Relaxed structures from a DFT study of the gas-phase ligand exchange IrF6 + Al(CH3)2Cl → IrClF5 + Al(CH3)2F

They can include metastable forms and fragments. Learned potentials proposed many of the starting structures.

The products' complex (1 Al, 2 C, 1 Cl, 6 F, 6 H and 1 Ir atoms, quartet), relaxed in ωB97X-D3(BJ):
17
pbc="F F F"
Ir -2.19 0.938 -0.63
F -0.39 1.107 -1.504
F -1.015 -0.417 0.318
F 0.751 -1.339 -1.707
F -1.502 2.122 0.616
F -3.079 2.298 -1.522
F -3.746 0.733 0.364
Al 0.597 -0.168 -0.54
C 1.166 -2.139 1.104
H 0.348 -2.757 0.724
H 1.042 -1.614 2.054
H 2.174 -2.314 0.721
C 1.944 0.864 0.382
H 2.884 0.314 0.538
H 2.174 1.773 -0.2
H 1.573 1.192 1.367
Cl -2.73 -0.593 -2.083

The reactants' complex (1 Al, 2 C, 1 Cl, 6 F, 6 H and 1 Ir atoms, quartet), relaxed in ωB97X-D3(BJ):
17
pbc="F F F"
Ir -2.213 -0.018 0.368
F -2.079 -1.751 0.957
F -0.793 -0.509 -1.035
F -3.584 -0.492 -0.82
F -0.785 0.467 1.539
F -3.47 0.441 1.63
F -2.142 1.677 -0.35
Al 0.963 -0.485 -0.929
C 1.233 1.729 -0.422
H 0.549 2.077 -1.205
H 2.308 1.846 -0.594
H 0.856 1.662 0.605
C 1.751 -1.4 0.57
H 1.695 -2.487 0.386
H 1.208 -1.173 1.499
H 2.811 -1.13 0.69
Cl 1.691 -0.456 -2.887
